Relaxed surfaces of TlRh6Sb4 (P-6m2)

Miller indices refer to the conventional cell with roughly a = 7.7 Å, c = 4.0 Å. A slab's termination, or an adsorbate's site, needn't be the most stable one. Unless it was free, the lattice is the bulk crystal's, which may come from another functional.

A (0001) slab with CO added as an adsorbate (1 C, 1 O, 12 Rh, 8 Sb and 2 Tl atoms), relaxed in RPBE with the first 11 atoms held:
24
Lattice="7.8335 0 0 -3.9168 6.784 0 0 0 20.3282" pbc="T T F"
Sb 2.334 1.347 5.877
Sb 5.5 1.347 5.877
Sb 3.917 4.089 5.877
Rh 0 2.328 6.497
Rh -1.9 5.62 6.497
Rh 1.9 5.62 6.497
Tl 0 0 7.926
Rh 3.917 0.469 7.926
Rh 2.365 3.158 7.926
Rh 5.469 3.158 7.926
Sb 0 4.523 7.926
Sb 2.162 1.248 9.849
Sb 5.671 1.248 9.849
Sb 3.917 4.287 9.849
Rh 0 2.733 9.899
Rh -1.55 5.418 9.899
Rh 1.55 5.418 9.899
Rh 3.917 0.594 11.666
Rh 2.474 3.094 11.667
Rh 5.36 3.094 11.667
Sb 0 4.522 11.908
Tl 3.917 6.781 12.456
C 3.917 2.26 12.938
O 3.917 2.26 14.146

A (0001) slab (12 Rh, 8 Sb and 2 Tl atoms), relaxed in RPBE with the first 11 atoms held:
22
Lattice="7.8335 0 0 -3.9168 6.784 0 0 0 20.3282" pbc="T T F"
Sb 2.334 1.347 5.877
Sb 5.5 1.347 5.877
Sb 3.917 4.089 5.877
Rh 0 2.328 6.497
Rh -1.9 5.62 6.497
Rh 1.9 5.62 6.497
Tl 0 0 7.926
Rh 3.917 0.469 7.926
Rh 2.365 3.158 7.926
Rh 5.469 3.158 7.926
Sb 0 4.523 7.926
Sb 2.206 1.272 9.898
Sb 5.628 1.272 9.898
Rh 0 2.718 9.872
Sb 3.917 4.242 9.904
Rh -1.559 5.422 9.873
Rh 1.559 5.422 9.873
Rh 3.917 0.52 11.676
Rh 2.41 3.127 11.675
Rh 5.424 3.127 11.675
Sb 0 4.521 11.866
Tl 0.001 0.061 12.435
